Relaxed surfaces of TiLu4N5 (I4/m)

Miller indices refer to the conventional cell with roughly a = 7.4 Å, c = 4.7 Å. A slab's termination, or an adsorbate's site, needn't be the most stable one. Unless it was free, the lattice is the bulk crystal's, which may come from another functional.

A (001) slab (20 Lu, 25 N and 5 Ti atoms), relaxed in r2SCAN with the first 10 atoms held:
50
Lattice="7.3044 0 0 0 7.3044 0 0 0 24.5352" pbc="T T F"
Ti 0 0 12.268
N 5.212 0.697 12.268
Lu 2.921 1.476 12.268
N 0.697 2.093 12.268
Lu 5.828 2.921 12.268
N 3.652 3.652 12.268
Lu 1.476 4.383 12.268
N 6.607 5.212 12.268
Lu 4.383 5.828 12.268
N 2.093 6.607 12.268
N 5.236 0.69 7.66
Lu 2.869 1.444 7.653
N 0.69 2.068 7.66
Lu 5.86 2.869 7.653
Lu 1.444 4.435 7.653
N 6.614 5.236 7.66
Lu 4.435 5.86 7.653
N 2.068 6.614 7.66
N 3.652 3.652 7.795
Ti 0 0 7.905
N 0 0 9.888
N 2.947 1.543 9.901
N 5.762 2.947 9.901
Ti 3.652 3.652 9.864
N 1.543 4.358 9.901
N 4.358 5.762 9.901
Lu 5.109 0.74 9.972
Lu 0.74 2.195 9.972
Lu 6.564 5.109 9.972
Lu 2.195 6.564 9.972
N 0 0 14.647
Lu 5.109 0.74 14.563
N 2.947 1.543 14.634
Lu 0.74 2.195 14.563
N 5.762 2.947 14.634
N 1.543 4.358 14.634
Lu 6.564 5.109 14.563
N 4.358 5.762 14.634
Lu 2.195 6.564 14.563
Ti 3.652 3.652 14.671
Ti 0 0 16.631
N 3.652 3.652 16.74
N 5.236 0.69 16.875
Lu 2.869 1.444 16.883
N 0.69 2.068 16.875
Lu 5.86 2.869 16.883
Lu 1.444 4.435 16.883
N 6.614 5.236 16.875
Lu 4.435 5.86 16.883
N 2.068 6.614 16.875

A (310) slab (20 Lu, 25 N and 5 Ti atoms), relaxed in r2SCAN with the first 10 atoms held:
50
Lattice="4.6476 0 0 2.3238 11.5493 0 0 0 24.6876" pbc="T T F"
N 4.648 9.239 12.24
Lu 4.648 2.324 12.349
N 2.324 2.414 12.343
Ti 2.324 4.62 12.344
N 4.648 4.62 12.344
N 2.324 6.826 12.344
Lu 4.648 6.915 12.339
Lu 2.324 9.245 12.33
N 0 0 12.448
Lu 4.648 11.544 12.358
N 4.648 0.184 7.747
N 4.648 4.39 7.741
Lu 2.324 4.542 7.736
N 2.324 6.936 7.684
Lu 4.648 6.95 7.742
Lu 2.324 0.069 7.751
N 2.324 2.306 7.82
Lu 2.324 9.254 7.774
N 4.648 9.248 7.881
Ti 4.648 2.315 7.989
N 4.648 2.31 9.951
Lu 2.324 6.938 10.034
N 4.648 6.996 9.98
N 2.324 9.246 9.989
Ti 4.648 9.257 10.016
N 4.648 11.467 10.01
Lu 2.324 2.32 10.073
N 2.324 4.619 10.064
Lu 4.648 4.651 10.069
Lu 2.324 11.51 10.062
N 2.324 4.621 14.624
Lu 4.648 4.589 14.619
Lu 2.324 6.92 14.615
Lu 4.648 9.278 14.626
N 4.648 2.244 14.707
Lu 2.324 2.301 14.654
N 4.648 6.929 14.737
N 2.324 9.322 14.678
Ti 2.324 11.532 14.671
N 4.648 11.543 14.698
Ti 4.648 6.925 16.699
N 2.324 11.541 16.807
Lu 4.648 2.289 16.946
N 4.648 4.85 16.946
N 2.324 6.933 16.867
N 4.648 9.055 16.941
Lu 2.324 9.17 16.937
Lu 4.648 11.534 16.913
N 2.324 2.303 17.004
Lu 2.324 4.697 16.952
